Relaxed structures: amorphous Hf41Al34Ti25 oxide

A learned potential made each cell by melting and quenching, and DFT then relaxed it at 0 K.

A cell of the glass, with its volume free (Al12Hf14O64Ti9), relaxed in r2SCAN+rVV10:
99
Lattice="10.3231 0 0 0 10.3231 0 0 0 10.3231" pbc="T T T"
O 9.798 6.399 0.198
Al 3.449 7.404 0.155
O 2.572 9.058 0.325
O 4.684 3.741 0.483
O 3.934 1.353 0.642
Hf 6.654 9.085 0.713
O 1.296 1.334 0.774
O 7.337 4.841 0.872
O 10.222 9.021 1.047
Al 8.274 6.346 1.199
O 6.63 2.445 1.267
Hf 2.818 2.89 1.49
Ti 1.526 10.01 1.511
O 3.12 6.671 1.728
O 7.819 0.198 1.926
O 9.165 2.861 1.908
Ti 5.897 4.169 2.014
O 7.999 7.958 2.055
O 1.46 4.427 2.316
O 5.788 6.029 2.269
O 5.354 8.916 2.46
Al 7.778 1.979 2.634
O 9.061 5.567 2.626
Ti 9.083 9.382 2.563
Al 10.117 4.112 2.691
O 4.256 3.74 2.89
O 2.848 9.941 2.861
O 0.314 0.021 3.166
Ti 2.36 5.941 3.162
O 2.539 2.097 3.368
O 7.06 3.675 3.434
Ti 5.441 7.277 3.407
O 1.126 7.093 3.694
Al 4.473 9.921 3.677
O 5.109 1.23 4.137
O 7.938 1.213 4.289
O 3.96 6.688 4.293
Al 3.99 2.744 4.413
Hf 8.151 5.149 4.379
O 8.754 8.944 4.404
Hf 1.896 0.52 4.523
O 9.916 4.115 4.482
O 6.815 6.743 4.571
O 2.44 4.695 4.823
O 5.863 9.172 4.944
Al 6.478 0.636 5.196
O 0.416 1.795 5.22
O 3.437 9.67 5.214
Al 0.619 7.571 5.306
Hf 9.402 0.374 5.554
O 4.951 3.871 5.558
O 9.289 6.727 5.561
Ti 7.567 8.156 5.603
O 0.653 9.372 5.649
O 2.962 2.053 5.825
Hf 1.02 3.672 5.932
Hf 3.81 5.601 6.107
O 7.698 4.508 6.258
O 1.928 7.078 6.425
O 7.638 9.889 6.441
O 6.535 1.778 6.553
Ti 4.306 8.91 6.687
Ti 6.295 3.545 6.932
O 4.954 7.196 6.907
O 10.3 4.812 7.242
Al 8.892 5.93 7.235
O 7.593 7.3 7.249
O 2.687 4.528 7.405
O 9.333 1.041 7.463
Al 2.874 2.116 7.591
O 1.162 2.596 7.653
O 5.23 10.087 7.671
O 5.309 4.918 7.755
Al 1.556 7.887 8.022
O 3.089 8.806 8.03
O 10.143 7.066 8.173
Hf 7.426 0.7 8.307
O 2.347 0.797 8.631
O 4.284 2.564 8.555
O 7.973 5.195 8.686
Hf 6.352 6.484 8.661
O 0.478 9.29 8.81
O 6.753 2.736 8.862
Hf 0.343 1.421 9.051
Hf 3.756 4.565 9.168
Hf 0.593 5.256 9.217
O 2.176 6.66 9.295
O 8.058 9.304 9.332
Hf 3.941 10.2 9.455
O 10.109 3.459 9.646
Ti 9.573 8.28 9.647
O 8.721 1.371 9.82
O 4.664 6.2 9.799
O 6.021 0.476 9.929
Al 5.415 2.178 10.194
Hf 8.229 3.339 10.195
O 2.128 4.057 10.179
O 4.916 8.527 10.167
O 7.257 7.25 10.274

A cell of the glass, with its volume free (Al12Hf15O66Ti9), relaxed in r2SCAN+rVV10:
102
Lattice="10.6233 0 0 0 10.6233 0 0 0 10.6233" pbc="T T T"
O 10.044 1.307 0.029
Ti 9.337 7.599 0.038
O 7.388 2.992 0.067
O 4.296 6.675 0.113
O 0.378 8.109 0.142
O 3.556 3.312 0.161
O 6.855 0.341 0.329
Al 8.249 1.452 0.275
O 1.71 5.609 0.3
O 9.46 5.613 0.339
O 2.067 0.458 0.547
O 1.007 3.285 0.748
Al 0.796 1.54 1.146
O 5.492 9.023 1.232
Hf 5.93 7.103 1.34
O 6.998 5.386 1.423
Ti 0.024 4.709 1.455
O 8.28 7.945 1.536
Hf 3.48 9.607 1.525
O 2.377 7.821 1.616
O 5.47 3.245 1.706
O 4.605 0.745 1.986
Ti 3.752 3.151 2.094
O 8.149 1.285 2.176
Hf 6.491 10.526 2.309
O 9.305 3.903 2.449
Al 2.581 6.407 2.691
O 4.395 6.826 2.688
O 0.128 1.539 2.798
O 0.799 5.649 2.827
O 2.535 1.938 2.946
O 3.154 4.682 3.078
Hf 7.541 5.019 3.296
Al 8.558 7.977 3.327
O 2.438 10.029 3.262
O 6.765 7.079 3.403
Ti 9.086 2.118 3.481
O 4.789 9.438 3.551
O 7.676 9.447 3.824
O 10.288 8.35 3.856
Hf 4.011 0.688 4.025
O 4.529 2.72 3.99
O 8.956 6.273 3.996
Al 1.295 1.946 4.204
O 2.107 7.218 4.222
O 6.175 0.962 4.275
O 7.828 3.284 4.378
O 5.845 4.678 4.371
Hf 5.124 7.632 4.426
Hf 1.362 9.116 4.654
Hf 0.212 6.343 4.766
O 8.753 0.975 4.948
Ti 6.13 2.775 4.931
O 10.565 2.745 5.064
Hf 3.791 4.465 5.058
O 0.998 0.434 5.223
O 2.426 2.864 5.448
O 4.285 6.338 5.717
O 5.886 8.83 5.872
Hf 7.566 10.083 5.852
O 3.992 0.589 6.014
Al 10.161 1.116 6.033
O 2.065 5.348 6.094
O 0.492 7.82 6.209
O 2.958 8.727 6.153
O 10.199 5.132 6.309
O 5.069 3.322 6.417
Hf 0.996 3.586 6.759
O 9.477 10.337 6.917
Ti 2.698 7.044 6.975
O 6.29 0.508 7.14
O 8.103 8.385 7.092
Hf 4.61 9.532 7.268
O 10.543 1.993 7.549
Hf 4.119 1.926 7.59
O 4.332 7.556 7.944
Hf 10.202 8.617 7.869
Al 9.781 5.307 8.007
O 2.521 2.936 8.194
O 8.37 4.419 8.336
O 3.358 0.181 8.376
O 1.633 7.577 8.457
O 0.594 4.469 8.651
O 3.185 5.404 8.712
O 9.583 6.869 8.721
Al 7.337 8.278 8.694
Al 9.94 0.912 8.84
O 6.001 9.398 8.841
O 0.567 10.216 8.815
O 8.225 1.076 9.031
Al 6.572 0.481 9.082
Ti 4.795 6.136 9.144
O 5.331 1.814 9.229
O 5.674 4.53 9.542
Al 2.157 10.352 9.549
O 8.745 8.977 9.562
Ti 2.14 4.156 9.74
O 6.821 6.877 9.718
Hf 7.661 4.834 10.062
O 3.074 8.996 10.201
Ti 2.066 7.387 10.406
Al 5.471 3.029 10.539

A cell of the glass, with its volume free (Al12Hf15O66Ti9), relaxed in r2SCAN+rVV10:
102
Lattice="10.4487 0 0 0 10.4487 0 0 0 10.4487" pbc="T T T"
O 9.026 5.341 0.067
Ti 8.79 9.344 0.2
O 9.553 0.726 0.529
O 1.127 2.414 0.501
O 4.789 8.778 0.512
Hf 5.55 2.122 0.741
O 3.542 2.718 0.745
O 0.927 5.961 0.706
Al 1.348 9.519 0.663
O 6.531 3.935 0.965
O 2.36 8.175 1.04
O 7.383 8.841 1.19
O 4.004 6.403 1.275
Hf 5.909 7.215 1.354
O 10.313 8.972 1.409
O 9.158 3.266 1.458
Al 10.197 4.756 1.509
O 2.335 0.227 1.556
O 7.251 1.323 1.612
Al 2.13 1.999 1.931
O 5.014 0.646 2.229
Ti 9.319 1.62 2.19
Hf 3.772 9.413 2.348
Hf 2.211 6.435 2.381
O 1.233 4.463 2.629
Hf 7.498 3.952 2.778
O 9.005 5.319 2.753
Ti 6.863 10.389 2.803
O 6.28 5.895 3.029
O 0.523 1.594 3.141
O 5.374 3.228 3.067
O 8.733 10.322 3.055
O 0.485 7.213 3.24
O 5.804 8.664 3.156
Ti 10.045 8.882 3.22
O 2.88 2.437 3.489
O 2.989 8.004 3.555
O 8.408 2.42 3.68
O 8.619 7.864 3.713
O 3.361 5.398 3.784
Al 9.64 6.25 4.073
Ti 5.069 4.674 4.228
O 3.465 10.397 4.172
O 0.911 9.594 4.334
O 6.544 0.859 4.426
Hf 4.582 1.605 4.419
Hf 2.036 4.029 4.525
Hf 6.837 7.351 4.497
O 6.767 3.902 4.917
Ti 0.619 0.9 4.978
O 0.47 5.377 4.971
Al 2.613 8.984 5.058
O 8.31 6.108 5.255
Al 7.961 1.913 5.377
O 4.104 3.636 5.434
O 9.463 0.835 5.553
O 5.501 6.151 5.705
O 1.423 2.492 5.941
O 9.046 3.344 6.007
O 4.131 8.741 6.014
O 6.959 8.442 6.125
O 1.733 7.791 6.183
Al 1.07 6.205 6.414
O 1.888 0.062 6.512
O 4.381 1.333 6.483
Hf 7.655 4.773 6.588
O 2.269 4.932 6.577
Ti 5.247 7.868 6.941
O 7.078 1.619 7.03
Al 2.686 1.633 7.107
O 9.835 8.79 7.217
Hf 4.091 4.836 7.426
Hf 10.407 3.435 7.524
O 10.25 5.731 7.526
O 5.956 4.055 7.711
Hf 1.252 9.006 7.809
Al 5.464 2.098 7.886
O 7.476 6.357 7.924
Hf 8.052 8.314 7.928
O 4.278 6.72 8.059
O 3.726 2.905 8.189
O 8.585 4.02 8.289
O 5.955 8.825 8.387
O 9.625 1.792 8.48
O 1.585 2.001 8.51
Al 7.938 1.393 8.577
O 1.413 7.233 8.938
O 3.223 9.008 8.877
O 8.035 10.131 9.085
O 0.806 4.279 9.224
O 4.991 0.926 9.423
O 3.28 5.004 9.412
Al 4.782 9.653 9.388
O 6.794 2.463 9.469
Ti 10.412 6.031 9.455
O 0.841 10.082 9.547
Hf 7.283 4.692 9.635
Al 0.318 1.342 9.746
Ti 2.466 3.334 9.722
O 9.175 7.84 9.656
Hf 3.247 7.089 9.842
O 6.28 6.339 10.185

A cell of the glass, with its volume free (Al12Hf14O64Ti9), relaxed in r2SCAN+rVV10:
99
Lattice="10.4129 0 0 0 10.4129 0 0 0 10.4129" pbc="T T T"
O 1.307 2.911 0.036
O 8.004 6.489 0.103
O 6.259 10.404 0.644
O 0.481 5.758 0.694
O 8.979 1.647 0.843
O 5.304 7.448 0.853
Al 9.095 5.367 0.978
Hf 2.555 1.614 1.183
O 8.233 8.99 1.169
Ti 9.771 10.321 1.206
Ti 1.407 7.263 1.322
Al 5.881 4.006 1.526
O 4.172 0.324 1.76
O 0.265 8.603 1.753
O 0.891 0.724 1.914
O 7.604 4.164 1.935
Al 8.524 2.653 2.222
O 3.03 7.22 2.209
Al 5.855 0.862 2.26
O 5.125 2.636 2.362
Al 4.825 6.958 2.486
O 5.034 5.177 2.568
O 9.319 5.616 2.723
Al 7.633 8.555 2.719
O 7.381 1.586 3.012
O 10.053 2.989 3.004
O 6.563 7.204 2.955
O 2.54 2.162 3.114
O 2.299 4.715 3.226
O 0.971 6.914 3.549
O 6.646 9.841 3.524
O 9.501 10.335 3.484
Ti 10.377 8.476 3.729
Hf 3.882 3.742 3.76
Hf 0.797 1.425 3.913
Hf 0.448 4.76 3.906
Hf 7.597 5.64 3.889
O 8.647 7.809 3.933
Al 2.612 7.718 3.999
O 4.394 7.893 4.018
O 1.715 9.308 4.085
Al 8.037 0.522 4.37
O 6.627 4.01 4.622
O 0.977 3.074 5.124
Hf 5.92 8.57 5.082
O 9.017 4.837 5.205
O 8.827 1.865 5.255
O 3.749 2.605 5.356
O 6.627 6.627 5.516
O 3.916 5.424 5.596
O 10.25 8.602 5.606
O 1.478 0.694 5.743
Ti 7.759 3.229 5.828
O 0.929 5.45 5.786
O 2.39 7.616 5.813
O 4.815 10.242 5.894
O 7.743 9.795 5.965
Ti 1.555 9.259 6.188
Al 4.746 1.553 6.287
O 6.476 1.896 6.382
Al 2.36 5.984 6.744
Ti 5.181 6.086 6.725
Hf 1.885 2.481 6.839
O 5.262 8.07 6.866
Ti 9.934 5.138 7.019
Hf 9.066 8.42 7.211
O 8.243 4.055 7.431
Ti 7.2 0.487 7.58
O 5.685 4.495 7.642
Al 4.485 9.468 7.587
O 3.754 1.972 7.696
O 8.741 6.515 7.651
O 2.734 9.618 7.67
O 2.654 4.22 7.783
O 3.654 6.542 7.865
O 0.381 9.067 7.882
O 0.263 3.613 7.968
O 0.869 6.095 8.065
O 1.031 1.322 8.261
O 5.565 0.421 8.352
O 8.38 1.478 8.376
O 7.737 9.185 8.535
Hf 4.32 3.57 8.881
O 6.088 6.709 8.883
Al 1.469 10.112 8.922
Hf 7.368 5.119 8.976
O 4.717 8.896 9.343
Hf 9.948 2.16 9.44
Hf 1.349 4.755 9.506
Hf 3.988 6.976 9.768
O 9.118 4.177 10.004
O 10.36 10.409 9.974
O 3.323 5.001 10.11
O 2.144 7.649 10.141
Hf 6.858 8.247 10.15
O 2.63 0.041 10.237
O 5.992 4.121 10.177
Ti 4.6 0.204 10.264
O 4.188 2.105 10.275

A cell of the glass, with its volume free (Al12Hf15O64Ti8), relaxed in r2SCAN+rVV10:
99
Lattice="10.4782 0 0 0 10.4782 0 0 0 10.4782" pbc="T T T"
Ti 4.758 9.967 0.007
Ti 4.757 6.752 0.107
Al 5.851 2.491 0.222
Hf 8.169 5.446 0.198
O 9.61 4.017 0.288
Hf 1.364 0.197 0.506
O 10.084 1.536 0.512
O 7.407 1.478 0.714
O 7.105 3.834 0.829
O 6.254 6.105 1.006
Hf 9.825 8.287 1.09
O 3.2 10.054 1.082
O 0.933 6.821 1.361
O 3.745 7.5 1.518
O 5.699 9.63 1.586
Ti 2.667 3.371 1.655
O 3.989 4.858 1.728
O 8.939 6.5 1.679
O 4.967 2.639 1.833
Hf 8.803 2.658 1.832
Al 2.588 6.117 1.879
O 1.974 1.666 1.972
O 0.418 9.748 2.047
Ti 5.734 4.549 2.132
O 1.376 4.566 2.056
Al 10.355 5.59 2.496
O 8.482 9.173 2.482
Hf 3.812 9.089 2.828
O 9.245 4.275 3.101
Al 6.82 9.381 3.094
O 6.987 3.18 3.154
Al 9.692 10.267 3.21
O 9.489 1.509 3.419
O 4.047 0.576 3.602
Al 2.579 1.544 3.639
Ti 5.54 1.827 3.578
O 2.888 6.069 3.642
O 6.739 0.586 3.652
O 3.026 3.226 3.743
O 5.454 8.298 3.666
O 5.671 5.29 3.846
O 0.148 6.604 3.916
O 2.311 8.608 4.029
Hf 7.728 4.363 4.632
O 7.997 6.367 4.552
O 1.45 0.819 4.654
Al 1.748 6.86 4.746
O 10.112 9.586 4.745
O 7.512 8.808 4.926
Hf 3.76 4.735 5.025
O 5.208 2.928 5.097
Hf 6.119 7.123 5.161
Hf 9.439 7.68 5.279
Al 1.457 9.502 5.44
Hf 10.266 1.459 5.7
O 1.863 5.171 5.745
O 8.523 2.981 5.814
O 4.196 6.661 5.835
O 0.895 7.835 5.984
O 6.575 5.27 6.278
O 3.049 9.424 6.444
O 6.251 0.969 6.528
O 8.756 0.565 6.583
O 9.687 5.725 6.745
Al 5.059 2.299 6.786
Hf 7.243 9.702 6.824
O 0.855 0.104 6.862
Al 0.627 4.693 6.873
O 5.865 8.222 6.899
O 0.428 2.914 7.025
Al 7.777 2.006 7.149
O 4.178 4.112 7.094
O 8.61 8.085 7.17
O 3.51 1.659 7.273
Hf 3.959 8.025 7.593
Ti 2.498 0.304 7.757
O 6.453 3.032 7.788
Ti 5.986 4.82 7.916
Al 8.836 6.594 8.002
O 2.368 6.944 8.076
O 1.078 4.719 8.642
O 8.866 2.097 8.676
O 4.731 6.056 8.681
O 7.508 5.662 8.756
O 7.148 10.372 8.761
O 3.441 9.639 8.904
Hf 3.264 4.471 8.951
O 1.374 1.122 9.181
Hf 0.225 2.813 9.305
O 9.638 6.735 9.599
Hf 1.231 6.883 9.632
O 4.999 3.813 9.729
O 5.227 8.208 9.711
Ti 8.342 0.6 9.855
O 5.036 1.128 9.968
O 1.026 8.781 10.181
O 2.305 3.233 10.311
O 9.047 9.496 10.267
O 2.873 5.926 10.398

A cell of the glass, with its volume free (Al12Hf14O64Ti9), relaxed in r2SCAN+rVV10:
99
Lattice="10.4992 0 0 0 10.4992 0 0 0 10.4992" pbc="T T T"
O 2.498 3.145 0.153
O 3.309 0.435 0.53
O 0.51 8.584 0.468
O 0.054 2.303 0.858
O 3.307 5.886 0.941
Hf 4.207 2.215 0.956
O 8.465 0.5 1.107
O 6.41 6.107 1.052
Ti 8.777 2.803 1.341
O 8.957 4.584 1.388
O 8.491 7.718 1.359
O 4.772 9.059 1.493
Hf 2.43 9.305 1.603
Hf 9.63 9.449 1.591
O 0.895 0.077 1.902
Hf 1.392 5.697 1.974
Hf 4.813 5.684 2.203
Al 1.016 1.807 2.315
O 4.599 3.676 2.432
O 5.401 1.259 2.552
O 2.735 2.04 2.705
Hf 8.343 5.969 2.69
O 1.863 7.632 2.698
O 0.915 3.776 2.808
O 7.904 2.52 2.851
O 10.277 6.438 2.982
Ti 5.123 9.97 3.068
O 3.259 9.822 3.449
O 6.448 5.042 3.523
O 2.956 5.318 3.503
O 9.855 9.069 3.486
Hf 6.114 2.887 3.611
O 4.737 7.08 3.719
O 6.583 9.297 3.766
O 0.024 1.499 3.858
Ti 2.885 3.46 3.936
Al 0.51 7.739 4.051
O 9.031 4.547 4.319
O 7.842 7.007 4.416
Ti 10.443 3.335 4.528
Al 3.255 6.64 4.832
Ti 6.167 6.502 4.869
Ti 10.107 10.387 4.884
O 4.42 3.23 4.954
O 1.265 9.29 5.098
O 1.508 6.708 5.207
Al 3.075 9.739 5.231
O 1.621 3.509 5.263
O 4.87 10.31 5.305
O 8.297 10.459 5.289
O 6.898 2.834 5.436
Al 6.594 9.685 5.528
O 9.875 7.954 5.783
O 4.484 5.851 5.943
O 9.472 2.735 6.008
Al 8.229 4.065 5.956
O 3.431 8.124 5.982
O 6.953 5.364 6.224
O 6.425 7.96 6.317
Al 1.015 7.821 6.544
O 2.837 0.39 6.594
O 10.338 0.445 6.639
Hf 8.44 6.996 6.71
Hf 5.385 3.735 6.75
Hf 8.283 1.282 6.939
O 9.324 5.164 6.912
O 6.534 0.272 7.013
Al 4.666 0.47 7.086
Al 1.361 0.193 7.514
O 4.666 2.174 7.56
Hf 4.589 7.341 7.568
O 7.451 3.181 7.665
O 0.555 6.636 7.864
O 1.298 8.979 7.89
Al 0.224 4.926 7.974
O 4.887 5.035 8.294
O 4.543 9.477 8.26
O 1.729 4.039 8.355
O 8.508 7.841 8.48
O 3.004 6.663 8.562
O 8.568 0.779 8.826
O 1.235 1.186 8.933
O 9.906 3.729 9.059
Al 8.168 3.81 9.126
O 7.575 5.413 9.366
O 5.61 7.141 9.362
Hf 1.416 7.658 9.456
Hf 3.126 4.875 9.595
Ti 0.95 2.707 9.682
Al 5.887 5.339 9.821
Ti 7.366 0.687 10.136
Hf 7.453 7.538 10.104
O 5.489 1.088 10.21
O 6.706 9.424 10.15
Ti 4.645 9.758 10.162
O 3.032 8.588 10.277
O 7.609 2.725 10.422
O 1.111 5.79 10.449
O 4.892 4.021 10.486
